Relaxed structures: P-3m1 Nd2O2Se(01-11) on Pmn21 Cu2MgSiS4(010)

3 cells of Nd2O2Se(01-11) on 2 of Cu2MgSiS4(010), with [1-101] along [101]; the film is strained by +2.8% and −4.1% in the plane and +0.3% along its normal. The learned potential PET-MAD placed the film on the substrate, for up to three pairs of terminations. DFT then relaxed up to 6 Å on each side of the interface, with the rest of the substrate held and the rest of the film rigid, and the same atoms of each slab alone.

The interface (24 Cu, 12 Mg, 36 Nd, 36 O, 48 S, 18 Se and 12 Si atoms), relaxed in r2SCAN+rVV10:
186
Lattice="6.1539 7.5068 0 -6.1539 7.5068 0 0 0 50.4" pbc="T T F"
S 0.742 1.722 6.869
S 0.742 5.784 6.871
S 0.742 9.229 6.869
S 0.742 13.29 6.871
Cu -3.332 5.642 7.592
Cu 2.822 5.642 7.592
Cu -3.332 9.366 7.587
Cu 2.822 9.366 7.587
S -2.111 7.505 7.777
S 4.043 7.505 7.777
Si -6.102 7.507 7.905
Si 0.052 7.506 7.905
Mg 0.133 3.753 8.101
Mg 0.133 11.259 8.101
S -2.358 3.752 8.253
S -2.358 11.258 8.253
S -5.477 7.51 9.981
S 0.677 7.51 9.981
Mg -3.014 7.508 10.08
Mg 3.14 7.508 10.08
Si -3.032 3.755 10.292
Si -3.032 11.262 10.292
S 0.988 3.755 10.395
S 0.988 11.262 10.395
Cu 0.01 1.832 11.159
Cu 0.008 5.68 11.157
Cu 0.01 9.339 11.159
Cu 0.008 13.187 11.157
S -2.264 5.487 11.285
S 3.89 5.487 11.285
S -2.263 9.531 11.286
S 3.891 9.531 11.286
S 0.801 1.72 13.33
S 0.801 5.787 13.33
S 0.801 9.226 13.33
S 0.801 13.294 13.33
Cu -3.085 5.612 13.433
Cu 3.069 5.612 13.433
Cu -3.085 9.402 13.433
Cu 3.069 9.402 13.433
S -2.09 7.507 14.247
S 4.064 7.507 14.247
Si -6.107 7.507 14.354
Si 0.047 7.507 14.354
Mg 0.06 3.753 14.498
Mg 0.06 11.26 14.498
S -2.392 3.753 14.593
S -2.392 11.26 14.593
S -5.469 7.507 16.393
S 0.685 7.507 16.393
Mg -3.017 7.507 16.488
Mg 3.137 7.507 16.488
Si -3.03 3.753 16.633
Si -3.03 11.26 16.633
S 0.987 3.753 16.739
S 0.987 11.26 16.739
Cu -0.008 1.858 17.554
Cu -0.008 5.648 17.554
Cu -0.008 9.365 17.554
Cu -0.008 13.155 17.554
S -2.276 5.473 17.656
S 3.878 5.473 17.656
S -2.276 9.54 17.656
S 3.878 9.54 17.656
S 0.795 1.744 19.685
S 0.794 5.758 19.744
S 0.789 9.252 19.734
S 0.809 13.281 19.695
Cu -3.072 5.584 19.826
Cu 3.074 5.585 19.832
Cu -3.088 9.384 19.811
Cu 3.059 9.38 19.81
S -2.089 7.496 20.63
S 4.06 7.493 20.625
Si -6.104 7.515 20.684
Si 0.045 7.506 20.72
Mg 0.004 11.306 20.924
S -2.367 3.717 20.962
Mg 0.108 3.708 21.009
S -2.471 11.221 21.035
S -5.422 7.555 22.682
S 0.709 7.512 22.785
Mg -2.999 7.591 22.891
Mg 3.195 7.562 22.915
Si -3.009 3.76 23.003
Si -3.014 11.278 23.128
S 0.992 11.362 23.186
S 0.97 3.654 23.366
Cu -0.164 5.557 23.462
Cu -0.141 9.474 23.478
S -2.333 5.519 23.981
S 3.985 5.522 23.951
S 3.844 9.577 24.113
Cu 0.097 13.321 24.092
Cu -0.059 1.642 24.169
S -2.26 9.568 24.18
Se -5.76 7.477 26.046
O 2.42 4.06 26.425
O 0.377 11.658 26.415
O -1.645 4.088 26.561
Nd 0.399 5.013 26.946
Nd -3.674 5.056 26.872
Se -1.613 7.333 26.907
Se 2.384 7.343 26.85
Nd -1.723 12.552 26.879
Nd -3.69 9.506 27.198
Nd 4.467 9.509 27.226
Nd 0.377 9.569 27.269
O 0.409 2.863 28.019
O -1.68 10.49 28.015
O 2.421 10.485 28.008
O 0.393 5.544 29.226
O -3.768 5.607 29.173
O 4.519 5.612 29.195
Nd -1.666 6.562 29.931
Nd 2.432 6.568 29.938
Nd 0.38 14.066 30.006
Se -3.719 8.761 30.115
Se 0.38 8.785 30.138
Se 4.485 8.768 30.12
Nd 0.387 3.473 30.272
Nd -1.676 11.015 30.267
Nd 2.434 11.015 30.259
O -1.683 4.496 30.997
O 2.445 4.498 31.003
O 0.382 12.011 31.022
O -1.67 7.033 32.319
O 2.433 7.033 32.319
O 0.382 14.54 32.319
Nd -3.721 8.029 33.079
Nd 0.382 8.029 33.079
Nd 4.484 8.029 33.079
Se 0.382 2.739 33.216
Se -1.67 10.245 33.216
Se 2.433 10.245 33.216
Nd -1.67 4.956 33.355
Nd 2.433 4.956 33.355
Nd 0.382 12.463 33.355
O -3.721 5.952 34.116
O 0.382 5.952 34.116
O 4.484 5.952 34.116
O -3.721 8.497 35.428
O 0.382 8.497 35.428
O 4.484 8.497 35.428
Nd 0.382 1.986 36.188
Nd -1.67 9.493 36.188
Nd 2.433 9.493 36.188
Se -1.67 4.202 36.325
Se 2.433 4.202 36.325
Se 0.381 11.709 36.325
Nd -3.721 6.419 36.464
Nd 0.382 6.419 36.464
Nd 4.484 6.419 36.464
O -5.772 7.415 37.225
O -1.67 7.415 37.225
O 2.433 7.415 37.225
O 0.382 2.453 38.537
O -1.669 9.96 38.537
O 2.433 9.96 38.537
Nd -1.671 3.478 39.313
Nd 2.431 3.478 39.313
Nd 0.38 10.985 39.313
Se -3.723 5.7 39.475
Se 0.379 5.7 39.475
Se 4.482 5.7 39.475
Nd -5.776 7.904 39.665
Nd -1.674 7.904 39.665
Nd 2.429 7.904 39.665
O -3.722 8.908 40.45
O 0.38 8.908 40.45
O 4.483 8.908 40.45
O -1.67 3.985 41.626
O 2.433 3.985 41.626
O 0.382 11.492 41.626
Nd -3.724 4.981 42.403
Nd 0.379 4.981 42.403
Nd -1.673 12.488 42.403
Nd -3.726 9.449 42.834
Nd 0.377 9.449 42.834
Nd 4.479 9.449 42.834
Se -5.775 7.136 42.96
Se -1.673 7.136 42.96
Se 2.43 7.136 42.96
O 0.38 2.969 43.377
O -1.672 10.476 43.377
O 2.431 10.476 43.377

The strained slab of P-3m1 Nd2O2Se(01-11) alone (36 Nd, 36 O and 18 Se atoms), relaxed in r2SCAN+rVV10:
90
Lattice="6.1539 7.5068 0 -6.1539 7.5068 0 0 0 30.24" pbc="T T F"
O -1.682 3.971 6.676
O 2.42 3.971 6.676
O 0.369 11.478 6.676
Se -5.785 7.288 7.137
Se -1.682 7.288 7.137
Se 2.42 7.288 7.137
Nd -3.734 4.964 7.235
Nd 0.369 4.964 7.235
Nd -1.682 12.471 7.235
Nd -3.734 9.461 7.634
Nd 0.369 9.461 7.634
Nd 4.471 9.461 7.634
O 0.369 2.927 8.383
O -1.682 10.434 8.383
O 2.42 10.434 8.383
O -3.733 5.538 9.535
O 0.369 5.538 9.535
O 4.472 5.538 9.535
Nd -1.682 6.536 10.282
Nd 2.42 6.536 10.282
Nd 0.369 14.043 10.282
Se -3.733 8.748 10.504
Se 0.369 8.748 10.504
Se 4.472 8.748 10.504
Nd 0.369 3.477 10.64
Nd -1.682 10.984 10.64
Nd 2.42 10.984 10.64
O -1.682 4.481 11.361
O 2.42 4.481 11.361
O 0.369 11.988 11.361
O -1.682 7.007 12.681
O 2.421 7.007 12.681
O 0.37 14.514 12.681
Nd -3.733 8.003 13.441
Nd 0.369 8.003 13.441
Nd 4.472 8.003 13.441
Se 0.369 2.712 13.578
Se -1.682 10.219 13.578
Se 2.421 10.219 13.578
Nd -1.682 4.929 13.717
Nd 2.421 4.929 13.717
Nd 0.37 12.436 13.717
O -3.733 5.925 14.478
O 0.369 5.925 14.478
O 4.472 5.925 14.478
O -3.733 8.47 15.79
O 0.37 8.47 15.79
O 4.472 8.47 15.79
Nd 0.37 1.959 16.55
Nd -1.682 9.466 16.55
Nd 2.421 9.466 16.55
Se -1.682 4.176 16.687
Se 2.421 4.176 16.687
Se 0.369 11.682 16.687
Nd -3.733 6.393 16.826
Nd 0.37 6.393 16.826
Nd 4.472 6.393 16.826
O -5.784 7.389 17.587
O -1.682 7.389 17.587
O 2.421 7.389 17.587
O 0.37 2.427 18.899
O -1.682 9.934 18.899
O 2.421 9.934 18.899
Nd -1.684 3.452 19.675
Nd 2.419 3.452 19.675
Nd 0.368 10.959 19.675
Se -3.736 5.674 19.837
Se 0.367 5.674 19.837
Se 4.47 5.674 19.837
Nd -5.788 7.878 20.027
Nd -1.686 7.878 20.027
Nd 2.417 7.878 20.027
O -3.734 8.881 20.812
O 0.368 8.881 20.812
O 4.471 8.881 20.812
O -1.682 3.959 21.988
O 2.421 3.959 21.988
O 0.369 11.466 21.988
Nd -3.736 4.955 22.765
Nd 0.367 4.955 22.765
Nd -1.685 12.462 22.765
Nd -3.738 9.422 23.197
Nd 0.364 9.422 23.197
Nd 4.467 9.422 23.197
Se -5.788 7.109 23.323
Se -1.685 7.109 23.323
Se 2.418 7.109 23.323
O 0.367 2.943 23.739
O -1.684 10.45 23.739
O 2.419 10.45 23.739
